Relaxed surfaces of Ta2O3 (P4/mmm)

Miller indices refer to the conventional cell with roughly a = 4.1 Å, c = 8.1 Å. A slab's termination, or an adsorbate's site, needn't be the most stable one. Unless it was free, the lattice is the bulk crystal's, which may come from another functional.

A (110) slab (24 O and 16 Ta atoms), relaxed in r2SCAN:
40
Lattice="5.765 0 0 0 8.3203 0 0 0 26.43" pbc="T T F"
O 2.349 1.768 7.308
O 2.349 6.553 7.308
Ta 1.75 0 7.768
O 5.716 0 8.652
O 2.868 4.16 8.696
Ta 2.725 2.309 9.127
Ta 2.725 6.012 9.127
Ta 4.259 0 10.142
O 4.291 2.126 10.233
O 4.291 6.195 10.233
Ta 1.268 0 10.297
O 1.325 2.14 10.411
O 1.325 6.18 10.411
O 2.755 0 11.714
Ta 5.585 2.216 11.836
O 5.586 4.16 11.825
Ta 5.585 6.104 11.836
Ta 4.179 0 13.163
O 4.134 2.115 13.177
O 4.134 6.205 13.177
Ta 1.296 0 13.267
O 1.251 2.115 13.252
O 1.251 6.205 13.252
Ta 2.703 2.216 14.594
O 2.703 4.16 14.605
Ta 2.703 6.104 14.594
O 5.638 0 14.716
O 4.207 2.14 16.019
O 4.207 6.18 16.019
Ta 4.15 0 16.133
O 1.408 2.126 16.197
O 1.408 6.195 16.197
Ta 1.376 0 16.288
Ta 5.608 2.309 17.303
Ta 5.608 6.012 17.303
O 5.751 4.16 17.734
O 2.834 0 17.778
Ta 4.633 0 18.662
O 5.232 1.768 19.122
O 5.232 6.553 19.122

A (001) slab (24 O and 16 Ta atoms), relaxed in r2SCAN with the first 14 atoms held:
40
Lattice="5.765 0 0 0 5.765 0 0 0 31.5406" pbc="T T F"
O 1.441 1.441 13.717
O 4.324 1.441 13.717
O 1.441 4.324 13.717
O 4.324 4.324 13.717
Ta 0 0 13.857
Ta 2.882 2.882 13.857
O 0 0 15.77
O 2.882 2.882 15.77
Ta 0 0 17.683
Ta 2.882 2.882 17.683
O 1.441 1.441 17.823
O 4.324 1.441 17.823
O 1.441 4.324 17.823
O 4.324 4.324 17.823
O 0 0 7.318
Ta 0 0 9.034
O 1.414 1.414 9.531
O 4.351 1.414 9.531
O 1.414 4.351 9.531
O 4.351 4.351 9.531
Ta 2.882 2.882 9.592
O 2.882 0 11.629
Ta 1.496 1.496 11.618
Ta 4.269 1.496 11.618
O 0 2.882 11.629
Ta 1.496 4.269 11.618
Ta 4.269 4.269 11.618
O 2.882 0 19.911
Ta 1.386 1.386 19.923
Ta 4.379 1.386 19.923
O 0 2.882 19.911
Ta 1.386 4.379 19.923
Ta 4.379 4.379 19.923
Ta 0 0 21.949
O 1.468 1.468 22.01
O 4.297 1.468 22.01
O 1.468 4.297 22.01
O 4.297 4.297 22.01
Ta 2.882 2.882 22.507
O 2.882 2.882 24.223

A (100) slab (18 O and 12 Ta atoms), relaxed in r2SCAN with the first 10 atoms held:
30
Lattice="4.0765 0 0 0 8.3203 0 0 0 25.0912" pbc="T T F"
Ta 2.038 0 11.526
O 2.038 2.107 11.526
Ta 0 2.247 11.526
O 0 4.16 11.526
Ta 0 6.073 11.526
O 2.038 6.213 11.526
Ta 0 0 13.565
O 2.038 0 13.565
O 0 2.107 13.565
O 0 6.213 13.565
O 2.038 2.086 7.157
O 2.038 6.235 7.157
O 0 4.16 7.261
Ta 2.038 0 7.405
Ta 0 2.214 7.538
Ta 0 6.106 7.538
Ta 0 0 9.407
O 2.038 0 9.421
O 0 2.146 9.447
O 0 6.174 9.447
O 0 4.16 15.516
O 2.038 2.094 15.585
Ta 0 2.27 15.62
Ta 0 6.051 15.62
O 2.038 6.226 15.585
Ta 2.038 0 15.657
O 0 1.926 17.502
O 0 6.394 17.502
Ta 0 0 17.702
O 2.038 0 17.738

A (211) slab (36 O and 24 Ta atoms), relaxed in r2SCAN with the first 24 atoms held:
60
Lattice="9.1153 0 0 -3.6461 8.5177 0 0 0 25.1454" pbc="T T F"
Ta 2.735 1.171 10.572
O 5.469 3.424 11.012
O -0.912 7.63 11.023
Ta 3.646 7.493 11.053
O 0.912 1.366 11.463
Ta 5.469 1.366 11.463
O 3.646 5.625 11.463
O -0.912 3.619 11.902
Ta 3.646 3.756 11.872
O 1.823 7.825 11.914
Ta 8.204 1.561 12.353
O 1.823 3.814 12.792
Ta 0 7.883 12.834
O 4.558 8.02 12.804
Ta 1.823 1.756 13.243
O 6.381 1.756 13.243
O 0 6.015 13.243
O 4.558 4.009 13.683
Ta 0 4.146 13.653
O -1.823 8.215 13.694
Ta 4.558 1.951 14.134
O 7.292 4.204 14.573
Ta 5.469 8.273 14.615
O 0.912 8.41 14.585
O 1.566 4.655 7.06
O 2.888 2.215 7.237
O -1.818 7.847 7.666
O 8.191 0.561 7.917
Ta 3.278 0.532 7.987
Ta 1.647 6.271 8.03
O 6.389 2.66 8.442
Ta 1.783 3.291 8.467
Ta 6.429 0.777 8.694
O 0.085 6.725 8.771
O 0.011 3.086 9.131
O 2.882 7.105 9.199
Ta -1.873 7.022 9.459
O 4.532 0.921 9.613
Ta -0.037 0.98 9.551
O -1.957 5.177 9.633
O 2.763 3.272 10.126
Ta 7.243 3.251 10.103
O 5.469 7.425 10.119
O 5.319 6.413 14.945
O 2.75 2.174 15.083
Ta 7.245 2.105 15.193
Ta 5.582 4.563 15.332
O 0.897 4.512 15.46
O 7.276 0.051 15.607
Ta 0.883 2.253 15.899
O 0.872 0.392 16.256
Ta 1.817 8.361 16.27
O 3.823 4.483 16.503
Ta 2.112 5.149 16.722
Ta 4.393 2.434 16.861
O -0.831 2.585 16.936
O 6.5 5.119 17.131
O 4.12 0.617 17.394
O 1.946 6.822 17.524
Ta 6.719 3.423 17.722

A (301) slab (48 O and 32 Ta atoms), relaxed in r2SCAN with the first 30 atoms held:
80
Lattice="4.0765 0 0 0 25.2916 0 0 0 25.2976" pbc="T T F"
Ta 0 7.883 10.803
O 2.038 7.883 10.803
O 0 20.529 10.803
O 0 9.963 11.142
Ta 0 22.417 11.111
O 2.038 22.555 11.134
Ta 2.038 24.635 11.473
O 2.038 1.423 11.813
Ta 0 1.561 11.835
O 0 14.015 11.804
O 0 3.449 12.144
Ta 0 16.095 12.144
O 2.038 16.095 12.144
Ta 0 5.337 12.452
O 2.038 5.475 12.475
O 0 18.174 12.483
Ta 2.038 7.554 12.814
O 0 22.226 13.145
O 2.038 9.634 13.154
Ta 0 9.772 13.176
O 0 11.66 13.485
Ta 0 24.306 13.485
O 2.038 24.306 13.485
O 0 1.094 13.824
Ta 0 13.548 13.793
O 2.038 13.686 13.816
Ta 2.038 15.766 14.155
O 0 5.146 14.486
O 2.038 17.846 14.495
Ta 0 17.984 14.517
O 0 4.41 7.421
Ta 2.038 0.638 7.491
O 2.038 2.583 7.926
Ta 0 2.505 8.034
O 0 14.748 7.994
O 2.038 16.691 8.041
Ta 0 16.702 8.122
O 2.038 6.147 8.361
Ta 0 5.954 8.511
O 0 18.576 8.568
Ta 2.038 8.174 8.809
O 2.038 10.256 8.789
Ta 0 10.212 9.231
Ta 0 25.125 9.344
O 2.038 25.093 9.335
O 0 12.191 9.421
O 0 23.18 9.35
Ta 0 14.024 9.756
O 0 1.921 9.858
O 2.038 14.313 9.862
Ta 2.038 16.398 10.088
O 0 5.78 10.45
O 2.038 18.455 10.482
Ta 0 18.661 10.492
O 0 19.896 14.76
O 2.038 7.202 14.864
Ta 0 7.251 14.858
Ta 0 21.718 15.132
O 2.038 21.99 15.146
O 0 9.343 15.198
Ta 2.038 24.054 15.555
O 2.038 0.858 15.808
Ta 0 0.984 15.876
O 0 13.272 15.863
O 0 2.893 16.225
O 2.038 15.398 16.195
Ta 0 15.543 16.17
Ta 0 4.788 16.368
O 0 17.416 16.404
O 2.038 4.841 16.768
Ta 2.038 6.916 16.851
O 0 21.844 17.036
Ta 0 8.948 17.087
O 2.038 8.875 17.536
O 0 10.936 17.525
Ta 0 23.727 17.53
Ta 0 12.764 17.64
O 2.038 23.709 17.595
O 0 0.359 17.696
O 2.038 12.919 18.041

A (210) slab (36 O and 24 Ta atoms), relaxed in r2SCAN with the first 20 atoms held:
60
Lattice="8.3203 0 0 0 9.1153 0 0 0 24.9268" pbc="T T F"
Ta 0 2.735 11.096
O 2.107 2.735 11.096
O 6.213 2.735 11.096
Ta 2.247 7.292 11.096
O 4.16 7.292 11.096
Ta 6.073 7.292 11.096
O 0 0.912 12.008
Ta 0 5.469 12.008
O 2.107 5.469 12.008
O 6.213 5.469 12.008
Ta 2.247 3.646 12.919
O 4.16 3.646 12.919
Ta 6.073 3.646 12.919
Ta 0 8.204 12.919
O 2.107 8.204 12.919
O 6.213 8.204 12.919
Ta 0 1.823 13.831
O 2.107 1.823 13.831
O 6.213 1.823 13.831
O 0 6.381 13.831
O 4.16 5.622 6.718
Ta 0 0.848 7.42
O 1.91 1.007 7.524
O 6.41 1.007 7.524
Ta 2.612 5.284 7.823
Ta 5.708 5.284 7.823
O 2.174 3.555 8.331
O 6.146 3.555 8.331
Ta 0 3.724 8.324
O 0 8.159 8.265
Ta 0 6.404 9.146
Ta 2.243 1.732 9.3
Ta 6.077 1.732 9.3
O 2.186 6.419 9.252
O 6.135 6.419 9.252
O 4.16 1.765 9.389
O 0 4.563 10.143
Ta 0 9.063 10.151
O 2.125 9.064 10.163
O 6.195 9.064 10.163
O 4.16 0.003 14.633
Ta 2.257 0.052 14.727
Ta 6.063 0.052 14.727
O 2.14 4.558 14.724
O 6.18 4.558 14.724
Ta 0 4.572 14.867
O 0 2.745 15.743
Ta 0 7.312 15.753
O 2.133 7.353 15.766
O 6.187 7.353 15.766
O 1.899 0.889 16.424
O 6.422 0.889 16.424
Ta 2.253 5.527 16.369
Ta 6.067 5.527 16.369
O 4.16 5.408 16.562
Ta 0 0.96 16.806
O 0 8.244 17.424
Ta 0 3.909 17.471
O 1.603 4.769 18.032
O 6.717 4.769 18.032
